Relaxed structures from a DFT study of these cases:
- rutile TiO2 with 2 In for Ti and 2 interstitial H in 8 formula units; lowest arrangement found, stress-free
- anatase TiO2 with 2 In for Ti and 2 interstitial H in 8 formula units; lowest arrangement found, stress-free

They can include metastable forms, forms that only their symmetry keeps from distorting, and reference structures, such as a clean host or a free molecule. Many lattices were held, and may come from another functional. Learned potentials proposed many of the starting structures, and made any amorphous part.

A crystal, started in the rutile structure (2 H, 2 In, 16 O and 6 Ti atoms), loosely relaxed in PBEsol with the lattice free:
26
Lattice="4.528 4.7439 -0.0022 4.6338 -4.8507 0.0034 -4.5817 0.057 -6.087" pbc="T T T"
Ti 0.026 0.205 -6.058
Ti -0.02 4.672 -5.933
In 2.295 -2.447 -4.521
O 0.935 -0.782 -4.494
O 3.656 0.713 -4.46
O -0.939 0.79 -4.524
In 2.286 2.359 -4.452
O 0.9 3.992 -4.486
Ti 0.028 -0.05 -3.076
Ti 4.487 -0.024 -2.946
O 1.287 -3.288 -2.829
O 3.328 -1.536 -2.84
O 1.22 1.461 -2.808
O 3.281 3.263 -2.81
Ti 2.167 -2.287 -1.554
H 7.228 0.092 -1.452
Ti 2.127 2.442 -1.467
O 3.493 -4.047 -1.449
O 1.004 -0.851 -1.41
O 5.638 -0.872 -1.443
O 3.598 0.775 -1.416
O 5.73 -3.302 -0.077
H 4.299 -2.322 -0.094
O 3.514 -1.685 -0.051
O 3.268 3.246 -0.064
O 5.864 1.493 -0.043

A crystal, started in the rutile structure (2 H, 2 In, 16 O and 6 Ti atoms), loosely relaxed in PBEsol with the lattice free:
26
Lattice="4.8603 4.6451 0.0016 4.7382 -4.5239 -0.0115 -4.7929 -0.069 -6.0832" pbc="T T T"
O 3.203 -1.302 -6.09
H -2.235 -0.375 -6.064
O -1.621 -1.167 -6.032
O -3.143 1.179 -6.044
O 0.835 -1.017 -4.69
O 3.915 1.067 -4.72
O -0.725 1.189 -4.652
H -0.128 2.01 -4.652
O 0.854 3.423 -4.699
Ti 2.167 -2.3 -4.612
Ti 2.498 2.272 -4.479
O 1.547 -3.234 -3.075
O 3.114 -1.352 -3.051
In 4.776 -0.013 -3.075
In -0.017 -0.023 -3.005
O 1.658 1.347 -3.028
O 3.231 3.224 -3.033
Ti 2.368 -2.28 -1.635
Ti 2.454 2.19 -1.516
O 3.823 -3.5 -1.372
O 0.881 -1.031 -1.36
O 5.714 -1 -1.412
O 3.943 1.039 -1.393
Ti 5.078 0.118 -0.112
O 6.389 1.374 -0.005
Ti 4.666 4.475 -0.02

A crystal, started in the rutile structure (2 H, 2 In, 16 O and 6 Ti atoms), loosely relaxed in PBEsol with the lattice free:
26
Lattice="4.8334 4.6206 0.0131 4.7941 -4.5815 0.0311 -4.8424 -0.008 -6.0977" pbc="T T T"
O 1.551 1.391 -6.068
O -1.593 -1.325 -6.023
In 4.776 0.02 -6.041
O 0.782 -0.871 -4.602
O -0.793 0.989 -4.587
In 2.34 -2.269 -4.528
Ti 2.398 2.504 -4.444
O 0.87 3.603 -4.374
O 3.881 1.064 -4.348
Ti 0.083 0.178 -3.197
Ti 4.57 0.044 -2.988
O 1.531 1.346 -3.028
O 3.196 3.394 -3.033
H 2.178 -4.298 -2.917
O 1.589 -3.486 -2.898
O 3.222 -1.233 -2.846
O 3.917 -3.556 -1.652
O 0.8 -1.221 -1.715
H 4.988 2.633 -1.681
O 4.034 1.093 -1.485
Ti 2.298 2.38 -1.457
Ti 2.621 -2.28 -1.353
O 5.622 -0.933 -1.435
O 1.577 1.294 -0.171
O 8.026 -1.28 -0.129
Ti 5 0.162 -0.034

A crystal, started in the rutile structure (InTi3HO8), loosely relaxed in PBEsol with the lattice free:
{"group": "Pm", "cell": {"a": 4.564, "b": 6.093, "c": 4.835, "beta": 92.88}, "sites": [["H", "1a", 0.0838, 0, 0.549], ["In", "1b", 0.0131, 0.5, 0.9945], ["O", "1a", 0.2673, 0, 0.6697], ["O", "1a", 0.729, 0, 0.3344], ["O", "1b", 0.3114, 0.5, 0.6629], ["O", "1b", 0.7068, 0.5, 0.3337], ["O", "2c", 0.2261, 0.2264, 0.1938], ["O", "2c", 0.7789, 0.2254, 0.8125], ["Ti", "1a", 0.9794, 0, 0.0392], ["Ti", "2c", 0.5146, 0.2617, 0.5007]]}

A crystal, started in the rutile structure (InTi3HO8), relaxed in PBEsol with the lattice free:
{"group": "Ima2", "cell": {"a": 12.196, "b": 6.864, "c": 6.49}, "sites": [["H", "4b", 0.25, 0.2203, 0.9132], ["In", "4a", 0, 0, 0.2482], ["O", "4b", 0.25, 0.1985, 0.7632], ["O", "4b", 0.25, 0.6905, 0.2471], ["O", "8c", 0.0003, 0.1804, 0.748], ["O", "8c", 0.1366, 0.5029, 0.5436], ["O", "8c", 0.1377, 0.0016, 0.4545], ["Ti", "4b", 0.25, 0.5438, 0.7367], ["Ti", "8c", 0.1189, 0.506, 0.2405]]}

A crystal, started in the rutile structure (InTi3HO8), relaxed in r2SCAN+rVV10 with the lattice free:
{"group": "Ima2", "cell": {"a": 12.233, "b": 6.84, "c": 6.477}, "sites": [["H", "4b", 0.25, 0.2206, 0.9112], ["In", "4a", 0, 0, 0.2481], ["O", "4b", 0.25, 0.2, 0.7628], ["O", "4b", 0.25, 0.6911, 0.2474], ["O", "8c", 0.0002, 0.181, 0.748], ["O", "8c", 0.1364, 0.5026, 0.5437], ["O", "8c", 0.1372, 0.0015, 0.4543], ["Ti", "4b", 0.25, 0.5417, 0.7376], ["Ti", "8c", 0.1189, 0.507, 0.2412]]}

A crystal, started in the rutile structure (InTi3HO8), relaxed in LDA with the lattice free:
{"group": "Ima2", "cell": {"a": 12.102, "b": 6.769, "c": 6.442}, "sites": [["H", "4b", 0.25, 0.2209, 0.9154], ["In", "4a", 0, 0, 0.2477], ["O", "4b", 0.25, 0.201, 0.7633], ["O", "4b", 0.25, 0.6902, 0.2469], ["O", "8c", 0, 0.1816, 0.7477], ["O", "8c", 0.1367, 0.5011, 0.5425], ["O", "8c", 0.1378, 0.0026, 0.4541], ["Ti", "4b", 0.25, 0.5403, 0.7376], ["Ti", "8c", 0.1193, 0.5065, 0.241]]}
